Relaxed point defects in In2SeS (P3m1)

Each is one defect in a periodic cell, named by the atoms that it adds and removes. Nearby atoms may have rearranged, and its site needn't be the most stable one. Unless it was free, the lattice is the bulk crystal's, which may come from another functional.

As in place of one Se atom (AsIn24S12Se11, charge +1), relaxed in r2SCAN+rVV10:
48
Lattice="8.02 0 -9.2472 -4.01 6.9456 -9.2472 4.01 6.9456 9.2472" pbc="T T T"
In 4.008 6.946 -16.602
As 4.006 6.9 -13.71
Se -0.109 6.919 -13.351
Se 6.07 3.351 -13.347
Se 6.055 10.482 -13.334
In 5.963 3.5 -9.402
In 4.047 6.976 -9.446
In 0.056 7.082 -9.42
In 6.112 10.335 -9.406
S 2.019 5.823 -7.898
S 6.03 5.816 -7.856
S 4.01 9.297 -7.892
S -1.889 5.739 -7.775
S 5.899 12.676 -7.762
S 4.048 2.336 -7.749
S 8.032 2.454 -7.728
S -0.018 9.296 -7.746
S 8.032 9.296 -7.705
In 2.026 5.749 -5.497
In 5.998 5.8 -5.453
In 3.972 9.204 -5.492
In 4.012 2.285 -5.351
In -1.868 5.665 -5.272
In -0.017 9.234 -5.347
In 8.003 9.238 -5.307
In 5.864 12.616 -5.257
In 8.003 2.447 -5.225
Se 1.969 3.465 -4.2
Se 3.982 6.921 -4.216
Se 2.026 10.398 -4.179
Se 5.946 3.548 -4.087
Se 0.096 6.912 -4.124
Se 8.002 6.889 -4.143
Se 5.926 10.298 -4.094
In 2.093 3.519 -0.158
In 4.013 6.959 -0.165
In 7.972 7.056 -0.166
In 1.945 10.327 -0.173
In 5.959 3.49 -0.113
In 0.019 7.036 -0.088
In 6.107 10.416 -0.127
S 2.001 5.817 1.415
S 6.018 5.819 1.397
S 4.031 9.3 1.362
In 5.974 5.746 3.797
In 1.999 5.802 3.817
In 4.026 9.206 3.762
Se 4.009 6.932 5.069

As in place of one Se atom (AsIn24S12Se11, atomic moments summing to 0.5 μB), relaxed in r2SCAN+rVV10:
48
Lattice="8.02 0 -9.2472 -4.01 6.9456 -9.2472 4.01 6.9456 9.2472" pbc="T T T"
In 4.026 6.977 -17.749
Se -0.104 6.927 -13.395
Se 6.064 3.354 -13.339
Se 6.069 10.444 -13.343
As 3.992 6.888 -12.895
In -0.148 6.984 -9.354
In 4.099 6.988 -9.391
In 6.139 3.406 -9.316
In 6.143 10.536 -9.317
S 1.987 5.842 -7.977
S 6.068 5.777 -7.866
S 4.041 9.345 -7.927
S 4.042 2.352 -7.812
S -0.013 9.299 -7.809
S 8.024 9.29 -7.698
S 5.982 12.744 -7.556
S 8.039 2.37 -7.494
S -1.967 5.78 -7.531
In 1.963 5.754 -5.575
In 6.025 5.729 -5.464
In 4.016 9.249 -5.528
In 4.023 2.27 -5.405
In -0.036 9.217 -5.402
In 8.005 9.238 -5.288
In -2.143 5.816 -5.058
In 6.131 12.769 -5.083
In 8.01 2.129 -5.027
Se 1.965 3.47 -4.288
Se 3.972 6.914 -4.337
Se 2.021 10.406 -4.268
Se 0.091 6.922 -4.159
Se 8.012 6.858 -4.171
Se 5.935 3.501 -4.105
Se 5.935 10.313 -4.104
In 5.97 3.487 -0.172
In 3.989 6.965 -0.211
In 6.08 10.405 -0.182
In 1.923 3.427 -0.075
In 8.153 6.983 -0.106
In 0.019 7.066 -0.099
In 1.909 10.521 -0.07
S 6.037 5.848 1.316
S 3.991 9.308 1.318
S 1.999 5.8 1.378
In 6.022 5.759 3.72
In 3.979 9.239 3.724
In 1.985 5.729 3.786
Se 4.011 6.922 4.964

As in place of one Se atom (AsIn64S32Se31, charge -1), relaxed in r2SCAN+rVV10:
128
Lattice="16.0401 0 0 8.02 13.8911 0 0 0 18.4943" pbc="T T T"
In 16.042 0.01 0.087
S 14.032 5.795 1.429
S 18.049 5.796 1.424
S 12.033 9.258 1.434
S 16.04 9.265 1.419
S 20.05 9.259 1.426
S 14.042 12.739 1.421
S 18.042 12.74 1.423
S 4.014 2.323 1.523
S 8.022 2.329 1.465
S 12.03 2.321 1.521
S 6.026 5.787 1.467
S 10.018 5.788 1.468
S 8.021 9.265 1.518
S 16.04 2.34 1.618
S 10.045 12.727 1.611
S 22.038 12.728 1.614
In 14.034 5.755 3.83
In 18.038 5.758 3.825
In 12.005 9.274 3.835
In 16.035 9.254 3.819
In 20.066 9.276 3.828
In 14.01 12.738 3.822
In 18.065 12.738 3.824
In 3.989 2.301 3.933
In 8.018 2.315 3.868
In 12.049 2.298 3.931
In 6.014 5.788 3.871
In 10.021 5.787 3.871
In 8.016 9.287 3.927
In 16.039 2.147 4.043
In 9.884 12.814 4.038
In 22.191 12.813 4.042
Se 6.028 3.48 5.125
Se 10.01 3.478 5.124
Se 8.018 6.933 5.124
Se 16.038 6.943 5.064
Se 12.045 6.951 5.074
Se 20.03 6.954 5.069
Se 14.036 10.416 5.065
Se 18.038 10.414 5.063
Se 12.077 13.877 5.147
Se 16.038 13.869 5.067
Se 19.999 13.876 5.15
Se 14.02 3.511 5.153
Se 18.057 3.515 5.151
Se 10.051 10.385 5.152
Se 22.021 10.383 5.15
As 8.019 13.885 5.478
In 0.008 0.016 9.243
In 3.979 0.002 9.193
In 8.03 0.011 9.17
In 12.079 0.004 9.197
In 6.01 3.472 9.181
In 10.046 3.473 9.182
In 14.071 3.453 9.198
In 18.026 3.45 9.196
In 16.048 6.948 9.165
In 4.024 6.955 9.171
In 8.03 6.969 9.181
In 12.039 6.955 9.173
In 14.036 10.426 9.164
In 18.06 10.429 9.164
In 10.022 10.462 9.195
In 22.079 10.469 9.196
S 4.014 2.319 10.743
S 8.027 2.323 10.722
S 12.041 2.32 10.745
S 6.026 5.792 10.722
S 10.032 5.793 10.723
S 14.043 5.789 10.72
S 18.054 5.789 10.716
S 8.028 9.27 10.743
S 12.032 9.269 10.72
S 16.048 9.267 10.71
S 20.065 9.271 10.717
S 14.037 12.741 10.714
S 18.059 12.742 10.716
S 16.047 2.323 10.802
S 10.03 12.74 10.794
S 22.065 12.742 10.798
In 4.008 2.306 13.144
In 8.022 2.313 13.124
In 12.037 2.307 13.147
In 6.019 5.781 13.123
In 10.026 5.782 13.124
In 14.038 5.776 13.121
In 18.046 5.776 13.117
In 8.023 9.26 13.144
In 12.027 9.26 13.121
In 16.043 9.255 13.111
In 20.058 9.261 13.118
In 14.031 12.73 13.115
In 18.053 12.73 13.117
In 16.041 2.306 13.202
In 10.022 12.731 13.194
In 22.061 12.731 13.199
Se 12.014 -0.001 14.411
Se 2.022 3.483 14.411
Se 6.022 3.47 14.381
Se 10.023 3.471 14.382
Se 14.024 3.482 14.414
Se 4.01 6.943 14.365
Se 8.023 6.935 14.381
Se 12.035 6.942 14.369
Se 16.044 6.942 14.367
Se 6.013 10.396 14.41
Se 10.032 10.397 14.411
Se 14.04 10.414 14.366
Se 18.047 10.413 14.365
Se 12.051 13.889 14.408
Se 16.042 13.884 14.364
Se 8.024 13.886 14.463
In 8.024 0.034 18.396
In 5.987 3.462 18.44
In 10.059 3.463 18.439
In 4.038 6.939 18.399
In 12.009 6.942 18.402
In 16.039 6.944 18.384
In 8.023 6.985 18.44
In 14.024 10.424 18.384
In 18.056 10.427 18.383
In 3.924 0.008 18.48
In 12.122 0.004 18.481
In 14.087 3.408 18.482
In 17.998 3.406 18.481
In 9.992 10.5 18.481
In 22.095 10.504 18.48

One In vacancy (In35S18Se18, net moment 1 μB), relaxed in r2SCAN+rVV10:
71
Lattice="-12.0301 0 0 6.015 -10.4183 0 -18.0451 10.4183 18.4943" pbc="T T T"
In 4.089 -8.083 0.627
S -0.081 -5.704 1.388
S -1.947 -2.47 1.387
S -6.013 -9.468 1.474
S 1.994 -9.295 1.489
S -1.951 -9.23 1.497
S -8.175 -5.723 1.478
S -5.937 -2.326 1.498
S -4.222 -5.938 1.622
S -9.83 -2.228 1.63
In -0.016 -5.783 3.782
In -1.984 -2.374 3.781
In -8.029 -5.776 3.888
In -6.013 -2.333 3.901
In -11.999 1.101 3.885
In -8.01 1.125 3.9
In -4.003 1.133 3.925
In -4.038 -5.832 4.011
In -9.991 -2.324 4
Se -10.063 -4.689 5.15
Se -1.99 -4.65 5.125
Se -12.075 -1.204 5.148
Se -3.957 -1.204 5.099
Se -14.001 2.305 5.098
Se -6.004 2.341 5.099
Se -6.059 -4.631 5.194
Se -7.96 -1.151 5.217
Se -10.024 2.235 5.193
In -16.056 1.124 8.949
In -12.038 1.133 8.949
In -14.039 4.6 8.95
In -14.048 -2.356 8.953
In -10.03 -2.343 8.953
In -6.007 -2.342 8.961
In -8.018 1.141 8.96
In -18.065 4.604 8.952
In -10.028 4.604 8.967
S -16.045 -3.506 10.523
S -12.033 -3.499 10.506
S -8.022 -3.5 10.5
S -18.052 -0.028 10.515
S -14.045 -0.031 10.494
S -10.029 -0.025 10.499
S -20.06 3.448 10.522
S -16.051 3.444 10.494
S -12.037 3.445 10.507
In -18.057 -0.029 12.923
In -14.047 -0.032 12.9
In -10.028 -0.026 12.906
In -20.063 3.447 12.929
In -16.054 3.445 12.9
In -12.035 3.448 12.913
In -22.065 6.914 12.93
In -18.053 6.919 12.913
In -14.04 6.922 12.906
Se -18.057 -2.344 14.175
Se -14.04 -2.34 14.167
Se -10.03 -2.34 14.157
Se -20.062 1.129 14.174
Se -16.044 1.133 14.158
Se -12.041 1.126 14.152
Se -22.069 4.6 14.183
Se -18.05 4.605 14.167
Se -14.049 4.603 14.153
In -18.064 2.416 18.384
In -20.406 5.555 18.443
In -17.562 7.193 18.408
In -21.953 9.151 18.384
In -22.084 2.225 18.47
In -24.129 5.766 18.472
In -26.03 9.253 18.478

One interstitial H atom (HIn24S12Se12, charge +1), loosely relaxed in r2SCAN+rVV10:
49
Lattice="8.02 0 -9.2472 -4.01 6.9456 -9.2472 4.01 6.9456 9.2472" pbc="T T T"
Se 6.018 3.43 -13.399
Se 0.027 6.917 -13.397
Se 4.003 6.925 -13.416
Se 5.999 10.409 -13.356
H 0.062 7.025 -10.345
In 4.1 7.011 -9.371
In 6.032 10.455 -9.363
In 6.057 3.545 -9.339
In 0.033 6.988 -8.608
S 4.057 2.374 -7.79
S 8.067 2.383 -7.805
S -2.014 5.806 -7.778
S 6.039 5.842 -7.773
S 4.015 9.309 -7.807
S 8.043 9.304 -7.825
S 6.035 12.781 -7.836
S 2.06 5.814 -7.724
S 0.019 9.318 -7.692
In 4.035 2.286 -5.389
In 8.03 2.301 -5.406
In 6.04 5.757 -5.371
In 4.027 9.233 -5.407
In 8.028 9.222 -5.424
In 6.017 12.702 -5.437
In -2.003 5.75 -5.342
In 2.027 5.758 -5.288
In 0.012 9.245 -5.257
Se 6.032 10.398 -4.176
Se 2.025 3.427 -4.118
Se 6.032 3.445 -4.132
Se -0.006 6.902 -4.094
Se 4.039 6.937 -4.12
Se 8.036 6.935 -4.135
Se 2.045 10.406 -4.115
In -0.033 0.103 -0.153
In 2.033 3.566 -0.118
In 6.051 3.555 -0.118
In 0.043 6.958 -0.082
In 4.057 7 -0.083
In 8.017 7.006 -0.098
In 2.056 10.359 -0.145
In 6.073 10.4 -0.132
S 2.057 5.839 1.469
S 6.032 5.828 1.47
S 4.06 9.318 1.464
In 2.019 5.771 3.871
In 6.027 5.773 3.871
In 4.031 9.227 3.862
Se 4.023 6.926 5.123

One interstitial H atom (HIn24S12Se12, charge -1), loosely relaxed in r2SCAN+rVV10:
49
Lattice="8.02 0 -9.2472 -4.01 6.9456 -9.2472 4.01 6.9456 9.2472" pbc="T T T"
Se 6.011 3.469 -13.384
Se -0.055 6.857 -13.382
Se 4.008 6.984 -13.444
Se 6.105 10.286 -13.218
In 2.054 3.492 -9.309
In 6.067 3.526 -9.299
In 0.012 7.009 -9.323
In 4.001 6.987 -9.325
In 6.033 10.423 -9.302
S 8.037 2.262 -7.794
S -1.985 5.801 -7.799
S 1.998 5.818 -7.785
S 5.967 5.854 -7.774
S 4.003 9.294 -7.77
S 6.018 12.75 -7.785
S 4.047 2.363 -7.733
S -0.012 9.305 -7.749
S 8.029 9.269 -7.745
H 8.017 4.623 -5.839
In 8.016 2.513 -5.376
In 6.255 5.586 -5.371
In 2.054 5.703 -5.379
In -2.021 5.782 -5.392
In 4.047 9.149 -5.367
In 6.017 12.735 -5.379
In 3.986 2.244 -5.329
In 0.013 9.189 -5.345
In 8.011 9.231 -5.34
Se 4.092 6.822 -4.188
Se 1.957 3.391 -4.126
Se 0.031 6.861 -4.143
Se 2.039 10.334 -4.134
Se 6 10.417 -4.133
Se 5.917 3.348 -3.968
Se 8.011 7.012 -3.97
In 1.992 3.535 -0.057
In 6.012 3.503 -0.059
In 0.012 6.935 -0.06
In 4.044 6.99 -0.078
In 8.041 7.011 -0.055
In 2.012 10.414 -0.064
S 6.037 5.825 1.468
S 2.068 5.857 1.475
S 4.039 9.3 1.474
In 1.743 5.579 3.873
In 5.942 5.706 3.871
In 3.964 9.154 3.877
Se 3.899 6.828 5.054
In 4.023 6.933 9.145

One interstitial H atom (HIn24S12Se12, charge -3), relaxed in r2SCAN+rVV10:
49
Lattice="8.02 0 -9.2472 -4.01 6.9456 -9.2472 4.01 6.9456 9.2472" pbc="T T T"
Se 5.962 3.429 -13.473
Se 3.986 6.899 -13.494
Se 0.108 6.924 -13.34
Se 5.93 10.328 -13.289
H 6.253 8.066 -10.218
In 4.427 7.074 -9.949
In 6.399 10.237 -9.948
S 3.862 9.616 -9.299
In 5.996 3.824 -9.243
In 2.168 3.852 -9.193
In 0.301 7.094 -9.068
S 7.997 2.403 -7.855
S 8.205 9.219 -7.938
S 6.063 12.764 -7.875
S -1.904 5.901 -7.764
S 4.079 2.418 -7.748
S 5.983 6.06 -7.604
S 0.086 9.329 -7.494
S 2.152 5.949 -7.431
In 3.616 8.822 -6.583
In 8.015 2.285 -5.467
In 7.951 9.214 -5.538
In 5.989 12.583 -5.483
In -1.932 5.786 -5.366
In 4.023 2.286 -5.343
In 5.93 5.885 -5.186
In 0.116 9.274 -5.07
In 2.132 5.812 -5.016
Se 5.824 10.22 -4.531
Se 6.061 3.44 -4.146
Se 8.066 6.994 -4.076
Se 2.01 3.355 -4.023
Se -0.035 6.89 -3.923
Se 2.118 10.362 -3.928
Se 4.07 6.827 -3.699
In 5.548 3.919 -0.269
In 0.003 6.845 -0.138
In 2.165 10.51 -0.101
In 7.984 6.926 0.036
In 2.176 3.526 0.052
In 4.028 6.969 0.066
S 4.163 9.394 1.503
S 2.091 5.772 1.65
S 6.059 5.898 1.717
In 4.029 9.225 3.883
In 2.043 5.733 4.034
In 6.044 5.661 4.124
Se 4.021 6.969 5.243
In 4.059 6.946 9.154

One interstitial H atom (HIn24S12Se12, charge -2, atomic moments summing to 0.6 μB), relaxed in r2SCAN+rVV10:
49
Lattice="8.02 0 -9.2472 -4.01 6.9456 -9.2472 4.01 6.9456 9.2472" pbc="T T T"
Se 6.038 3.503 -13.386
Se -0.056 6.899 -13.387
Se 4.005 6.977 -13.407
Se 6.105 10.361 -13.141
In 6.037 3.496 -9.349
In 4.046 6.927 -9.342
In -0.027 7.042 -9.285
In 1.984 10.378 -9.295
In 6.107 10.379 -9.304
S 8.066 2.175 -8.051
S -1.984 5.753 -7.79
S 1.989 5.795 -7.826
S 5.967 5.792 -7.75
S 4.032 9.251 -7.8
S 6.033 12.701 -7.772
S 4.074 2.355 -7.658
S 8.037 9.215 -7.668
S -0.011 9.297 -7.678
H 8.005 4.596 -5.833
In 7.984 2.545 -5.507
In -2.04 5.825 -5.384
In 2.034 5.759 -5.416
In 4.044 9.184 -5.396
In 6.028 12.774 -5.367
In 6.27 5.608 -5.326
In -0.028 9.275 -5.265
In 8.003 9.263 -5.26
In 4.022 2.339 -5.244
Se 1.906 3.448 -4.159
Se 4.069 6.862 -4.216
Se 0.027 6.899 -4.147
Se 2.068 10.398 -4.148
Se 5.968 10.452 -4.12
Se 8.005 7.061 -3.893
Se 5.877 3.452 -3.845
In 0.02 13.728 -0.216
In 2.058 3.499 -0.123
In 4.011 6.909 -0.105
In 1.948 10.371 -0.063
In 0.005 6.906 -0.008
In 8.093 7.033 -0.012
In 6.115 10.367 -0.048
S 6.052 5.804 1.434
S 4.027 9.249 1.419
S 2.067 5.786 1.478
In 5.952 5.762 3.841
In 3.95 9.182 3.824
In 1.712 5.597 3.898
Se 3.903 6.869 5.015

One interstitial H atom (HIn24S12Se12, atomic moments summing to 0.6 μB), loosely relaxed in r2SCAN+rVV10:
49
Lattice="8.02 0 -9.2472 -4.01 6.9456 -9.2472 4.01 6.9456 9.2472" pbc="T T T"
Se 4.178 6.826 -13.563
Se 0.066 6.894 -13.47
Se 5.94 10.452 -13.353
Se 6.002 3.399 -13.289
H 0.058 7.283 -10.367
In 6.03 3.531 -9.352
In 4.096 6.997 -9.429
In 6.076 10.443 -9.379
In 0.028 6.996 -8.658
S -2.03 5.849 -7.857
S 4.023 9.312 -7.865
S 6.029 12.785 -7.88
S 4.022 2.406 -7.775
S 8.058 2.383 -7.839
S 2.07 5.843 -7.82
S 6.038 5.844 -7.817
S 8.07 9.341 -7.785
S 0.027 9.251 -7.528
In 3.996 9.17 -5.458
In 6.11 12.687 -5.472
In 8.064 2.23 -5.435
In 4.014 2.308 -5.367
In -1.578 5.679 -5.375
In 5.955 5.738 -5.411
In 8.045 9.251 -5.378
In 1.628 5.69 -5.344
In 0.017 9.236 -5.069
Se 3.873 6.843 -4.28
Se 6.065 3.418 -4.17
Se 7.988 6.911 -4.19
Se 5.987 10.376 -4.211
Se 2.114 10.461 -4.131
Se 2.037 3.401 -4.03
Se 0.019 7.101 -3.631
In 2.13 3.497 -0.059
In 5.949 3.49 -0.081
In 0.038 7.016 -0.052
In 4.028 7.124 -0.089
In 8.044 7.07 -0.132
In 2.102 10.377 -0.109
In 5.987 10.379 -0.094
S 2.068 5.837 1.429
S 6.024 5.849 1.382
S 4.038 9.335 1.6
In 1.993 5.77 3.83
In 6.06 5.77 3.783
In 4.022 9.197 4.011
Se 4.041 6.827 5.108
In 3.982 7.045 9.064

One Se vacancy (In36S18Se17), relaxed in r2SCAN+rVV10:
71
Lattice="-12.0301 0 0 6.015 -10.4183 0 -18.0451 10.4183 18.4943" pbc="T T T"
In -2.018 -10.389 0.003
In 2.018 -10.389 0.003
In -3.991 -6.971 0.003
In 3.991 -6.971 0.003
In -1.973 -3.477 0.003
In 1.973 -3.477 0.003
S -6.015 -8.138 1.444
S -10.055 -1.14 1.444
S -1.975 -1.14 1.444
S -1.995 -8.097 1.534
S 1.995 -8.097 1.534
S -8.032 -4.637 1.502
S -3.998 -4.637 1.502
S 0 -4.642 1.534
S -6.015 -1.144 1.502
In -2.013 -8.108 3.948
In 2.013 -8.108 3.948
In -8.029 -4.636 3.915
In -4.001 -4.636 3.915
In 0 -4.621 3.948
In -6.015 -1.147 3.915
In -13.723 -0.977 3.858
In -10.337 -0.977 3.858
In -12.03 1.954 3.858
Se -7.936 -7.017 5.102
Se -4.094 -7.017 5.102
Se -6.015 -3.473 5.141
Se -10.045 -3.365 5.102
Se -1.985 -3.365 5.102
Se -8.123 -0.037 5.102
Se -3.907 -0.037 5.102
Se 0 -6.946 5.182
In -12.03 0 9.122
In -14.034 -3.506 9.163
In -10.026 -3.506 9.163
In -6.015 -3.473 9.183
In -16.069 0.017 9.163
In -7.991 0.017 9.163
In -18.045 3.473 9.186
In -14.064 3.489 9.163
In -9.996 3.489 9.163
S -18.045 -1.161 10.723
S -14.033 -1.156 10.66
S -10.028 -1.156 10.66
S -20.049 2.316 10.727
S -16.041 2.316 10.727
S -12.03 2.312 10.66
S -22.058 5.79 10.723
S -18.045 5.787 10.727
S -14.032 5.79 10.723
In -18.045 -1.159 13.125
In -14.037 -1.159 13.064
In -10.023 -1.159 13.064
In -20.048 2.316 13.129
In -16.042 2.316 13.129
In -12.03 2.317 13.064
In -22.057 5.789 13.125
In -18.045 5.786 13.129
In -14.034 5.789 13.125
Se -12.03 0 14.302
Se -20.065 -0.01 14.353
Se -16.025 -0.01 14.353
Se -22.072 3.465 14.353
Se -18.045 3.473 14.381
Se -14.019 3.465 14.353
Se -24.06 6.946 14.375
Se -20.051 6.964 14.353
Se -16.039 6.964 14.353
In -12.03 0 18.303
In -18.045 3.473 18.462
In -24.06 6.946 18.476
